Relaxed structures: Zn0.125Cd0.875Te/Zn0.25Mg0.75Te on Zn0.25Cd0.75Te(001)

Each layer is strained to the substrate's lattice, and an alloy is one quasirandom cell.

Bulk Zn0.25Mg0.75Te, strained in its (001) plane (12 Mg, 16 Te and 4 Zn atoms), relaxed in r2SCAN+rVV10:
32
Lattice="9.0764 0 0 0 9.0764 0 0 0 12.5696" pbc="T T T"
Zn 0.066 0.018 0.821
Mg 4.508 0.026 0.81
Mg 0.053 4.535 0.806
Mg 4.483 4.531 0.807
Te 6.897 0.019 2.266
Te 6.806 4.542 2.326
Te 2.202 9.072 2.424
Te 2.264 4.538 2.49
Zn 2.24 2.249 3.9
Mg 6.807 2.267 3.898
Zn 2.249 6.82 3.914
Mg 6.832 6.834 3.899
Te 0.066 2.258 5.423
Te 4.445 2.262 5.399
Te 4.454 6.815 5.419
Te 0.085 6.798 5.454
Mg 0.051 0.004 7.048
Mg 4.482 0.012 7.036
Mg 0.03 4.51 7.05
Mg 4.481 4.527 7.045
Te 6.804 4.537 8.625
Te 6.804 9.075 8.585
Te 2.268 0.073 8.717
Te 2.249 4.444 8.737
Mg 6.833 2.243 10.236
Mg 2.267 6.809 10.237
Mg 6.834 6.832 10.236
Zn 2.248 2.243 10.259
Te 4.458 2.273 11.74
Te 0.09 2.19 11.821
Te 4.54 6.816 11.808
Te 0.022 6.895 11.876

A superlattice of the two layers (20 Cd, 17 Mg, 48 Te and 11 Zn atoms), relaxed in r2SCAN:
96
Lattice="9.0764 0 0 0 9.0764 0 0 0 38.4889" pbc="T T T"
Cd 4.543 4.522 0.739
Zn 0.01 0.03 0.807
Cd 4.546 0.016 0.788
Cd 0.001 4.529 0.772
Te 2.178 0.004 2.337
Te 6.911 0.101 2.373
Te 6.8 4.432 2.45
Te 2.284 4.54 2.412
Cd 2.267 2.248 4.042
Zn 6.833 2.248 3.99
Cd 2.259 6.833 4.033
Cd 6.823 6.826 3.983
Te 4.664 2.256 5.563
Te 8.969 2.269 5.587
Te 4.553 6.811 5.666
Te 9.066 6.804 5.69
Cd 4.562 0.027 7.307
Cd 9.058 0.03 7.313
Cd 4.564 4.503 7.31
Cd 9.06 4.506 7.321
Te 2.272 0.009 8.967
Te 6.809 0.001 9.003
Te 2.267 4.532 8.99
Te 6.818 4.538 9.024
Cd 2.247 2.258 10.673
Cd 6.835 2.257 10.683
Cd 2.244 6.822 10.682
Cd 6.833 6.821 10.689
Te 4.542 2.281 12.312
Te 4.548 6.795 12.34
Te 0.001 2.175 12.392
Te 9.066 6.913 12.421
Cd 4.574 0.015 13.985
Zn 9.052 0.024 13.962
Cd 4.582 4.522 14.023
Cd 9.051 4.529 13.971
Te 2.162 0.006 15.469
Te 6.923 0.101 15.586
Te 2.257 4.539 15.615
Te 6.841 4.433 15.733
Cd 2.236 2.22 17.219
Zn 6.867 2.218 17.234
Cd 2.225 6.862 17.203
Cd 6.858 6.854 17.225
Te 4.641 2.241 18.729
Te 4.526 6.826 18.83
Te 8.998 2.177 18.861
Te 0.019 6.9 18.958
Mg 4.528 0.022 20.403
Mg 0.011 4.517 20.413
Mg 4.519 4.51 20.365
Zn 0.018 0.023 20.456
Te 6.871 9.073 21.924
Te 2.203 0.017 22.004
Te 2.275 4.523 22.046
Te 6.79 4.543 21.96
Zn 2.247 2.259 23.51
Mg 6.809 2.263 23.523
Zn 2.249 6.816 23.495
Mg 6.813 6.816 23.545
Te 0.072 2.27 25.044
Te 4.448 2.262 25.025
Te 4.433 6.812 25.046
Te 0.092 6.803 25.066
Mg 0.047 0.013 26.67
Mg 4.482 0.014 26.663
Mg 0.041 4.52 26.677
Mg 4.477 4.522 26.671
Te 6.804 4.538 28.239
Te 6.801 9.075 28.217
Te 2.267 0.073 28.343
Te 2.253 4.455 28.364
Zn 2.249 2.25 29.882
Mg 6.814 2.255 29.86
Mg 2.26 6.813 29.872
Mg 6.82 6.82 29.862
Te 0.08 2.2 31.437
Te 4.451 2.282 31.388
Te 4.533 6.793 31.453
Te 0.011 6.882 31.498
Zn 0.059 0.018 33
Mg 4.493 0.015 33.007
Mg 0.044 4.53 33.015
Mg 4.473 4.524 33.06
Te 6.892 0.019 34.442
Te 6.82 4.532 34.558
Te 2.188 9.072 34.622
Te 2.229 4.548 34.745
Zn 2.217 2.231 36.13
Mg 6.846 2.236 36.106
Mg 6.847 6.852 36.09
Zn 2.213 6.851 36.17
Te 4.464 2.247 37.553
Te 4.483 6.83 37.583
Te 0.065 2.163 37.699
Te 0.041 6.927 37.731
